Relaxed crystal structures

Fe2MoN3 (P63/mmc), relaxed in r2SCAN:
{"group": "P6_3/mmc", "cell": {"a": 2.915, "c": 15.631}, "sites": [["Mo", "2c", "1/3", "2/3", 0.25], ["Fe", "4f", "1/3", "2/3", 0.0734], ["N", "2a", 0, 0, 0], ["N", "4f", "2/3", "1/3", 0.1681]]}

Mn4MoN5 (P63/mmc), relaxed in r2SCAN:
{"group": "P6_3/mmc", "cell": {"a": 2.932, "c": 25.507}, "sites": [["Mo", "2b", 0, 0, 0.25], ["Mn", "4f", "1/3", "2/3", 0.0475], ["Mn", "4e", 0, 0, 0.1415], ["N", "2a", 0, 0, 0], ["N", "4f", "2/3", "1/3", 0.0945], ["N", "4f", "1/3", "2/3", 0.1994]]}

CoMn3MoN5 (P63mc), relaxed in r2SCAN:
{"group": "P6_3mc", "cell": {"a": 2.912, "c": 25.048}, "sites": [["Mo", "2a", 0, 0, 0.25], ["Co", "2a", 0, 0, 0.1445], ["Mn", "2b", "1/3", "2/3", 0.0546], ["Mn", "2b", "1/3", "2/3", 0.4567], ["Mn", "2a", 0, 0, 0.3604], ["N", "2a", 0, 0, 0.0035], ["N", "2b", "1/3", "2/3", 0.6047], ["N", "2b", "1/3", "2/3", 0.1987], ["N", "2b", "1/3", "2/3", 0.3017], ["N", "2b", "1/3", "2/3", 0.9098]]}

CoMn3MoN5 (Cmc21), relaxed in r2SCAN:
{"group": "Cmc2_1", "cell": {"a": 2.953, "b": 5.048, "c": 25.75}, "sites": [["Co", "4a", 0, 0.1492, 0], ["Mn", "4a", 0, 0.1679, 0.3187], ["Mn", "4a", 0, 0.1768, 0.7252], ["Mn", "4a", 0, 0.4903, 0.9134], ["Mo", "4a", 0, 0.1883, 0.62], ["N", "4a", 0, 0.1449, 0.0731], ["N", "4a", 0, 0.1468, 0.1709], ["N", "4a", 0, 0.1651, 0.8663], ["N", "4a", 0, 0.1811, 0.4607], ["N", "4a", 0, 0.4998, 0.2717]]}

CoMn3MoN5 (Pnma), relaxed in r2SCAN:
{"group": "Pnma", "cell": {"a": 25.124, "b": 2.908, "c": 5.054}, "sites": [["Mo", "4c", 0.2488, 0.25, 0.2557], ["Co", "4c", 0.1433, 0.25, 0.2513], ["Mn", "4c", 0.8578, 0.25, 0.2485], ["Mn", "4c", 0.0485, 0.25, 0.5826], ["Mn", "4c", 0.9505, 0.25, 0.9122], ["N", "4c", 0.0001, 0.25, 0.2555], ["N", "4c", 0.0958, 0.25, 0.911], ["N", "4c", 0.9043, 0.25, 0.577], ["N", "4c", 0.1988, 0.25, 0.5933], ["N", "4c", 0.801, 0.25, 0.9155]]}

CoMn3Mo2N6 (R3m), relaxed in r2SCAN:
{"group": "R3m", "cell": {"a": 2.908, "c": 47.3}, "sites": [["Mo", "3a", 0, 0, 0], ["Mo", "3a", 0, 0, 0.1165], ["Mn", "3a", 0, 0, 0.0583], ["Mn", "3a", 0, 0, 0.1752], ["Mn", "3a", 0, 0, 0.5601], ["Co", "3a", 0, 0, 0.9435], ["N", "3a", 0, 0, 0.6942], ["N", "3a", 0, 0, 0.4224], ["N", "3a", 0, 0, 0.4772], ["N", "3a", 0, 0, 0.8684], ["N", "3a", 0, 0, 0.2506], ["N", "3a", 0, 0, 0.6398]]}

NiMn3Mo2N6 (R3m), relaxed in r2SCAN:
{"group": "R3m", "cell": {"a": 2.905, "c": 47.208}, "sites": [["Mo", "3a", 0, 0, 0], ["Mo", "3a", 0, 0, 0.1167], ["Mn", "3a", 0, 0, 0.0582], ["Mn", "3a", 0, 0, 0.1754], ["Mn", "3a", 0, 0, 0.5605], ["Ni", "3a", 0, 0, 0.9437], ["N", "3a", 0, 0, 0.6943], ["N", "3a", 0, 0, 0.4225], ["N", "3a", 0, 0, 0.4775], ["N", "3a", 0, 0, 0.8689], ["N", "3a", 0, 0, 0.2509], ["N", "3a", 0, 0, 0.6394]]}

NiMn3Mo2N6 (R-3m), relaxed in r2SCAN:
{"group": "R-3m", "cell": {"a": 2.906, "c": 46.888}, "sites": [["Ni", "3a", 0, 0, 0], ["Mn", "3b", 0, 0, 0.5], ["Mo", "6c", 0, 0, 0.0561], ["Mn", "6c", 0, 0, 0.1151], ["N", "6c", 0, 0, 0.3619], ["N", "6c", 0, 0, 0.417], ["N", "6c", 0, 0, 0.1917]]}

NiMn3Mo2N6 (P-3m1), relaxed in r2SCAN:
{"group": "P-3m1", "cell": {"a": 2.903, "c": 16.284}, "sites": [["Ni", "1a", 0, 0, 0], ["Mn", "1b", 0, 0, 0.5], ["Mo", "2d", "1/3", "2/3", 0.1856], ["Mn", "2d", "1/3", "2/3", 0.3511], ["N", "2c", 0, 0, 0.1114], ["N", "2c", 0, 0, 0.2669], ["N", "2d", "1/3", "2/3", 0.5749]]}

CoMnMoN3 (Cm), relaxed in r2SCAN:
{"group": "Cm", "cell": {"a": 5.025, "b": 2.889, "c": 15.564, "beta": 97.48}, "sites": [["Co", "2a", 0, 0, 0], ["Co", "2a", 0.1358, 0, 0.3436], ["Mn", "2a", 0.2009, 0, 0.6967], ["Mn", "2a", 0.6075, 0, 0.8544], ["Mo", "2a", 0.0722, 0, 0.172], ["Mo", "2a", 0.201, 0, 0.5162], ["N", "2a", 0.3073, 0, 0.9348], ["N", "2a", 0.5006, 0, 0.433], ["N", "2a", 0.5664, 0, 0.5999], ["N", "2a", 0.7046, 0, 0.0883], ["N", "2a", 0.7731, 0, 0.2553], ["N", "2a", 0.8964, 0, 0.7715]]}

Ni3Mn2Mo3N8 (Cm), relaxed in r2SCAN:
{"group": "Cm", "cell": {"a": 4.987, "b": 2.898, "c": 20.765, "beta": 90.24}, "sites": [["Ni", "2a", 0, 0, 0], ["Ni", "2a", 0.0037, 0, 0.2533], ["Ni", "2a", 0.3412, 0, 0.7464], ["Mn", "2a", 0.011, 0, 0.5138], ["Mn", "2a", 0.6736, 0, 0.6322], ["Mo", "2a", 0.0039, 0, 0.8732], ["Mo", "2a", 0.0129, 0, 0.3806], ["Mo", "2a", 0.9977, 0, 0.1267], ["N", "2a", 0.0084, 0, 0.6836], ["N", "2a", 0.3305, 0, 0.0644], ["N", "2a", 0.3325, 0, 0.1892], ["N", "2a", 0.3406, 0, 0.5736], ["N", "2a", 0.6692, 0, 0.8113], ["N", "2a", 0.6713, 0, 0.9356], ["N", "2a", 0.6777, 0, 0.3182], ["N", "2a", 0.6793, 0, 0.4433]]}

Mn4MoN5 (I4/m), relaxed in r2SCAN:
{"group": "I4/m", "cell": {"a": 6.727, "c": 4.189}, "sites": [["Mo", "2a", 0, 0, 0], ["Mn", "8h", 0.1952, 0.3929, 0], ["N", "2b", 0, 0, 0.5], ["N", "8h", 0.3045, 0.107, 0]]}

Mn4MoN5 (R3m), relaxed in r2SCAN:
{"group": "R3m", "cell": {"a": 2.938, "c": 38.102}, "sites": [["Mo", "3a", 0, 0, 0], ["Mn", "3a", 0, 0, 0.0725], ["Mn", "3a", 0, 0, 0.802], ["Mn", "3a", 0, 0, 0.5322], ["Mn", "3a", 0, 0, 0.2624], ["N", "3a", 0, 0, 0.7004], ["N", "3a", 0, 0, 0.4371], ["N", "3a", 0, 0, 0.1673], ["N", "3a", 0, 0, 0.8966], ["N", "3a", 0, 0, 0.6328]]}
